Relaxed structures: HfCuSn

In HfCuSn, one Sn atom in 10 was replaced by Sb, Pb or Bi. All runs used one cell of 30 atoms, in which the atoms and the lattice relaxed.

HfCuSn (I4/mmm), relaxed in r2SCAN:
{"group": "I4/mmm", "cell": {"a": 4.012, "c": 13.92}, "sites": [["Cu", "4c", 0, 0.5, 0], ["Hf", "4e", 0, 0, 0.1635], ["Sn", "4e", 0, 0, 0.372]]}

HfCuSn (I4/mmm), relaxed in PBEsol:
{"group": "I4/mmm", "cell": {"a": 3.986, "c": 13.812}, "sites": [["Cu", "4c", 0, 0.5, 0], ["Hf", "4e", 0, 0, 0.1637], ["Sn", "4e", 0, 0, 0.3721]]}

HfCuSn (I4/mmm), relaxed in r2SCAN+rVV10:
{"group": "I4/mmm", "cell": {"a": 3.996, "c": 13.865}, "sites": [["Cu", "4c", 0, 0.5, 0], ["Hf", "4e", 0, 0, 0.1638], ["Sn", "4e", 0, 0, 0.3722]]}

HfCuSn (I4/mmm), relaxed in HSE06:
{"group": "I4/mmm", "cell": {"a": 4.006, "c": 14.117}, "sites": [["Cu", "4c", 0, 0.5, 0], ["Hf", "4e", 0, 0, 0.1671], ["Sn", "4e", 0, 0, 0.3728]]}

Sb substituting for Sn in HfCuSn (I4/mmm), 1 in 10, relaxed in r2SCAN:
{"group": "I4", "cell": {"a": 8.966, "c": 13.928}, "sites": [["Cu", "4b", 0, 0.5, 0.4], ["Cu", "8c", 0.0999, 0.1997, 0.8994], ["Cu", "8c", 0.1009, 0.2014, 0.4], ["Hf", "2a", 0, 0, 0.2378], ["Hf", "2a", 0, 0, 0.5632], ["Hf", "8c", 0.0998, 0.7002, 0.7367], ["Hf", "8c", 0.0998, 0.7006, 0.0636], ["Sb", "2a", 0, 0, 0.0307], ["Sn", "2a", 0, 0, 0.7709], ["Sn", "8c", 0.0996, 0.7001, 0.2718], ["Sn", "8c", 0.0998, 0.7001, 0.5278]]}

Sb substituting for Sn in HfCuSn (I4/mmm), 1 in 10, relaxed in PBEsol:
{"group": "I4", "cell": {"a": 8.905, "c": 13.823}, "sites": [["Cu", "4b", 0, 0.5, 0.4], ["Cu", "8c", 0.0998, 0.1997, 0.8996], ["Cu", "8c", 0.1008, 0.2011, 0.3999], ["Hf", "2a", 0, 0, 0.2372], ["Hf", "2a", 0, 0, 0.5636], ["Hf", "8c", 0.0998, 0.7002, 0.7364], ["Hf", "8c", 0.0998, 0.7009, 0.064], ["Sb", "2a", 0, 0, 0.0302], ["Sn", "2a", 0, 0, 0.7711], ["Sn", "8c", 0.0996, 0.7, 0.5277], ["Sn", "8c", 0.0997, 0.7001, 0.2719]]}

Sb substituting for Sn in HfCuSn (I4/mmm), 1 in 10, relaxed in r2SCAN+rVV10:
{"group": "I4", "cell": {"a": 8.928, "c": 13.879}, "sites": [["Cu", "4b", 0, 0.5, 0.4], ["Cu", "8c", 0.0998, 0.1997, 0.8995], ["Cu", "8c", 0.1008, 0.2013, 0.4], ["Hf", "2a", 0, 0, 0.2373], ["Hf", "2a", 0, 0, 0.5636], ["Hf", "8c", 0.0998, 0.7002, 0.7363], ["Hf", "8c", 0.0998, 0.7006, 0.064], ["Sb", "2a", 0, 0, 0.0303], ["Sn", "2a", 0, 0, 0.7711], ["Sn", "8c", 0.0996, 0.7001, 0.272], ["Sn", "8c", 0.0997, 0.7001, 0.5276]]}

Sb substituting for Sn in HfCuSn (I4/mmm), 1 in 10, relaxed in HSE06:
{"group": "I4", "cell": {"a": 8.948, "c": 14.127}, "sites": [["Cu", "4b", 0, 0.5, 0.4001], ["Cu", "8c", 0.0997, 0.1997, 0.8995], ["Cu", "8c", 0.1009, 0.2014, 0.4], ["Hf", "2a", 0, 0, 0.2338], ["Hf", "2a", 0, 0, 0.5672], ["Hf", "8c", 0.0998, 0.7005, 0.0675], ["Hf", "8c", 0.0998, 0.7002, 0.7328], ["Sb", "2a", 0, 0, 0.0295], ["Sn", "2a", 0, 0, 0.7719], ["Sn", "8c", 0.0996, 0.7001, 0.2727], ["Sn", "8c", 0.0998, 0.7001, 0.5269]]}

Pb substituting for Sn in HfCuSn (I4/mmm), 1 in 10, relaxed in r2SCAN:
{"group": "I4", "cell": {"a": 8.994, "c": 13.929}, "sites": [["Cu", "4b", 0, 0.5, 0.4001], ["Cu", "8c", 0.1, 0.2014, 0.8985], ["Cu", "8c", 0.101, 0.2031, 0.4], ["Hf", "2a", 0, 0, 0.243], ["Hf", "2a", 0, 0, 0.5624], ["Hf", "8c", 0.1, 0.7002, 0.7365], ["Hf", "8c", 0.1003, 0.6957, 0.0632], ["Pb", "2a", 0, 0, 0.0328], ["Sn", "2a", 0, 0, 0.7716], ["Sn", "8c", 0.0997, 0.6998, 0.2715], ["Sn", "8c", 0.102, 0.7008, 0.5279]]}

Pb substituting for Sn in HfCuSn (I4/mmm), 1 in 10, relaxed in PBEsol:
{"group": "I4", "cell": {"a": 8.935, "c": 13.82}, "sites": [["Cu", "4b", 0, 0.5, 0.4001], ["Cu", "8c", 0.1, 0.2012, 0.8986], ["Cu", "8c", 0.1008, 0.2028, 0.3999], ["Hf", "2a", 0, 0, 0.2427], ["Hf", "2a", 0, 0, 0.5627], ["Hf", "8c", 0.1, 0.7002, 0.7363], ["Hf", "8c", 0.1003, 0.6956, 0.0634], ["Pb", "2a", 0, 0, 0.0326], ["Sn", "2a", 0, 0, 0.7717], ["Sn", "8c", 0.0998, 0.6997, 0.2716], ["Sn", "8c", 0.1021, 0.7008, 0.5277]]}

Pb substituting for Sn in HfCuSn (I4/mmm), 1 in 10, relaxed in r2SCAN+rVV10:
{"group": "I4", "cell": {"a": 8.957, "c": 13.872}, "sites": [["Cu", "4b", 0, 0.5, 0.4001], ["Cu", "8c", 0.0999, 0.2013, 0.8986], ["Cu", "8c", 0.1009, 0.2029, 0.4], ["Hf", "2a", 0, 0, 0.2426], ["Hf", "2a", 0, 0, 0.5627], ["Hf", "8c", 0.1, 0.7002, 0.7363], ["Hf", "8c", 0.1003, 0.6958, 0.0635], ["Pb", "2a", 0, 0, 0.0326], ["Sn", "2a", 0, 0, 0.7718], ["Sn", "8c", 0.0998, 0.6998, 0.2717], ["Sn", "8c", 0.102, 0.7008, 0.5276]]}

Pb substituting for Sn in HfCuSn (I4/mmm), 1 in 10, relaxed in HSE06:
{"group": "I4", "cell": {"a": 8.976, "c": 14.13}, "sites": [["Cu", "4b", 0, 0.5, 0.4002], ["Cu", "8c", 0.0996, 0.2014, 0.8985], ["Cu", "8c", 0.1003, 0.2015, 0.4], ["Hf", "2a", 0, 0, 0.2384], ["Hf", "2a", 0, 0, 0.5664], ["Hf", "8c", 0.1001, 0.7002, 0.7327], ["Hf", "8c", 0.1004, 0.6959, 0.0671], ["Pb", "2a", 0, 0, 0.0312], ["Sn", "2a", 0, 0, 0.7725], ["Sn", "8c", 0.0997, 0.6998, 0.2725], ["Sn", "8c", 0.1019, 0.7007, 0.5269]]}

Bi substituting for Sn in HfCuSn (I4/mmm), 1 in 10, relaxed in r2SCAN:
{"group": "I4", "cell": {"a": 8.996, "c": 13.946}, "sites": [["Bi", "2a", 0, 0, 0.0351], ["Cu", "4b", 0, 0.5, 0.4002], ["Cu", "8c", 0.1003, 0.2019, 0.8975], ["Cu", "8c", 0.1025, 0.2061, 0.3999], ["Hf", "2a", 0, 0, 0.2454], ["Hf", "2a", 0, 0, 0.5621], ["Hf", "8c", 0.0997, 0.7005, 0.7367], ["Hf", "8c", 0.1003, 0.6946, 0.0636], ["Sn", "2a", 0, 0, 0.7708], ["Sn", "8c", 0.0992, 0.6999, 0.2713], ["Sn", "8c", 0.1024, 0.7012, 0.5276]]}

Bi substituting for Sn in HfCuSn (I4/mmm), 1 in 10, relaxed in PBEsol:
{"group": "I4", "cell": {"a": 8.935, "c": 13.84}, "sites": [["Bi", "2a", 0, 0, 0.0348], ["Cu", "4b", 0, 0.5, 0.4001], ["Cu", "8c", 0.1002, 0.2016, 0.8977], ["Cu", "8c", 0.1021, 0.2055, 0.3999], ["Hf", "2a", 0, 0, 0.245], ["Hf", "2a", 0, 0, 0.5626], ["Hf", "8c", 0.0997, 0.7004, 0.7363], ["Hf", "8c", 0.1003, 0.6946, 0.0639], ["Sn", "2a", 0, 0, 0.771], ["Sn", "8c", 0.0993, 0.6998, 0.2714], ["Sn", "8c", 0.1023, 0.7012, 0.5274]]}

Bi substituting for Sn in HfCuSn (I4/mmm), 1 in 10, relaxed in r2SCAN+rVV10:
{"group": "I4", "cell": {"a": 8.957, "c": 13.896}, "sites": [["Bi", "2a", 0, 0, 0.0346], ["Cu", "4b", 0, 0.5, 0.4002], ["Cu", "8c", 0.1001, 0.2018, 0.8976], ["Cu", "8c", 0.1023, 0.2057, 0.3999], ["Hf", "2a", 0, 0, 0.2448], ["Hf", "2a", 0, 0, 0.5625], ["Hf", "8c", 0.0998, 0.7004, 0.7362], ["Hf", "8c", 0.1003, 0.6947, 0.0641], ["Sn", "2a", 0, 0, 0.771], ["Sn", "8c", 0.0993, 0.6999, 0.2716], ["Sn", "8c", 0.1023, 0.7012, 0.5273]]}

Bi substituting for Sn in HfCuSn (I4/mmm), 1 in 10, relaxed in HSE06:
{"group": "I4", "cell": {"a": 8.976, "c": 14.149}, "sites": [["Bi", "2a", 0, 0, 0.0329], ["Cu", "4b", 0, 0.5, 0.4004], ["Cu", "8c", 0.0997, 0.2022, 0.8975], ["Cu", "8c", 0.1013, 0.2035, 0.4], ["Hf", "2a", 0, 0, 0.2402], ["Hf", "2a", 0, 0, 0.5667], ["Hf", "8c", 0.0999, 0.7006, 0.7328], ["Hf", "8c", 0.1004, 0.6947, 0.0676], ["Sn", "2a", 0, 0, 0.7719], ["Sn", "8c", 0.099, 0.6999, 0.2723], ["Sn", "8c", 0.1023, 0.7012, 0.5267]]}
